Relaxed surfaces of KIO4 (I41/a)

Miller indices refer to the conventional cell with roughly a = 5.7 Å, c = 12.6 Å. A slab's termination, or an adsorbate's site, needn't be the most stable one. Unless it was free, the lattice is the bulk crystal's, which may come from another functional.

A (001) slab (4 I, 4 K and 16 O atoms), relaxed in r2SCAN:
24
Lattice="5.7466 0 0 0 5.7466 0 0 0 26.9067" pbc="T T F"
O 3.691 3.102 7.81
O 2.056 5.517 7.81
K 0 1.437 8.764
I 2.873 4.31 8.813
O 1.626 3.493 9.792
O 4.121 5.127 9.792
O 1.611 0.665 10.895
O 4.136 2.208 10.895
I 2.873 1.437 11.879
K 0 4.31 11.907
O 3.637 0.182 12.876
O 2.11 2.691 12.876
O 0.764 0.182 14.03
O 4.983 2.691 14.03
I 0 1.437 15.028
K 2.873 4.31 15
O 4.484 0.665 16.012
O 1.262 2.208 16.012
O 4.499 3.493 17.115
O 1.247 5.127 17.115
K 2.873 1.437 18.143
I 0 4.31 18.093
O 0.817 3.102 19.097
O 4.929 5.517 19.097

A (112) slab (8 I, 8 K and 32 O atoms), relaxed in r2SCAN:
48
Lattice="7.4463 0 0 0 8.1269 0 0 0 29.257" pbc="T T F"
O 1.735 0.764 7.726
O 4.979 0.362 8.676
O 7.249 6.707 8.94
O 4.608 5.64 9.215
I 1.84 1.058 9.456
I 5.619 7.074 9.526
K 5.49 2.96 9.572
K 1.919 5.189 9.625
O 2.84 2.511 9.737
O 0.239 1.453 10.135
O 2.488 7.779 10.337
O 7.034 4.672 11.195
O 5.616 7.403 11.277
O 2.724 4.49 12.125
O 4.964 2.696 12.276
O 2.331 1.627 12.689
K 7.095 1.004 12.889
I 3.358 3.049 12.948
I 7.08 5.056 12.929
K 3.362 7.131 12.919
O 0.655 6.491 13.154
O 5.468 5.407 13.588
O 0.282 3.642 13.785
O 4.82 0.675 14.568
O 3.421 3.388 14.689
O 0.512 0.421 15.471
O 2.772 6.784 15.669
O 0.139 5.7 16.103
I 4.882 1.015 16.309
K 4.878 5.06 16.338
I 1.161 7.135 16.328
K 1.145 3.06 16.368
O 5.909 2.437 16.568
O 3.276 1.368 16.981
O 5.517 7.701 17.132
O 2.624 4.788 17.98
O 1.206 7.519 18.062
O 5.752 4.411 18.92
O 0.555 2.61 19.122
O 5.401 1.553 19.52
K 6.321 7.001 19.632
K 2.75 1.103 19.685
I 2.621 5.116 19.731
I 6.4 3.006 19.801
O 3.632 6.55 20.042
O 0.991 5.484 20.317
O 3.261 3.701 20.581
O 6.506 3.299 21.531

A (101) slab (4 I, 4 K and 16 O atoms), relaxed in r2SCAN:
24
Lattice="5.7466 0 0 -2.8733 6.8696 0 0 0 24.6946" pbc="T T F"
O -0.309 2.346 7.856
K 1.403 0.211 7.992
O 3.603 4.52 8.329
O 0.701 5.557 8.809
I 4.315 3.056 9.027
O 3.002 1.892 9.324
O 5.561 0.256 10.158
I 1.433 5.888 10.387
O -0.619 3.399 10.573
O 2.205 4.461 11.112
O 0.165 6.463 11.491
K 1.44 1.867 11.727
K -1.44 4.662 12.967
O 5.581 0.066 13.203
O 3.541 2.067 13.583
O 0.619 3.13 14.122
I 4.313 0.641 14.307
O 0.185 6.273 14.536
O 2.745 4.636 15.37
I 1.432 3.472 15.667
O 5.046 0.971 15.886
O 2.144 2.009 16.365
K -1.403 6.317 16.703
O 0.309 4.183 16.839

A (213) slab (10 I, 10 K and 40 O atoms), relaxed in r2SCAN with the first 24 atoms held:
60
Lattice="7.4463 0 0 2.2174 12.657 0 0 0 26.394" pbc="T T F"
I 1.862 0.978 11.427
O 1.81 8.941 11.844
O 4.723 12.034 11.844
K 5.585 2.935 11.974
O 2.883 2.288 12.055
O 0.248 1.135 12.153
O 7.198 6.692 12.342
O 4.563 5.539 12.439
K 1.862 4.892 12.52
O 4.941 8.451 12.65
O 7.854 11.544 12.65
I 5.585 6.849 13.067
I 1.862 8.806 13.614
O 7.039 4.111 14.03
O 2.505 7.204 14.03
O 2.883 10.116 14.241
K 5.585 10.763 14.16
O 7.695 8.962 14.339
O 4.98 1.862 14.528
O 2.346 0.709 14.626
K 7.09 0.062 14.707
O 2.724 3.621 14.837
O 5.637 6.714 14.837
I 3.367 2.019 15.253
O 3.24 9.383 7.595
O 6.739 2.675 7.938
O 1.981 3.746 7.988
O 2.52 8.504 8.089
O 7.183 5.516 8.227
K 4.09 2.106 8.375
I 7.787 3.905 8.661
I 3.986 5.888 9.152
O 1.843 1.107 9.665
O 4.656 4.327 9.756
K 7.715 7.651 9.815
O 5.032 7.168 9.885
O 2.46 6.077 10.09
O 6.85 10.351 10.196
O 2.052 11.461 10.204
O 5.002 0.564 10.396
O 7.809 3.709 10.433
K 4.134 9.711 10.381
I 7.871 11.639 10.873
I 7.021 4.003 15.8
O 7.146 11.725 16.181
O 7.672 2.416 16.278
K 3.368 5.964 16.272
O 5.404 4.155 16.502
O 8.054 5.262 16.517
K 7.094 7.858 16.804
O 3.415 1.815 17.023
O 2.444 8.537 17.013
O 3.968 10.909 17.599
I 7.035 11.712 17.972
O 4.719 7.417 18.105
K 1.181 0.914 18.163
I 2.897 9.646 18.337
O 7.369 9.991 18.375
O 8.601 12.456 18.468
O 4.406 8.311 19.042
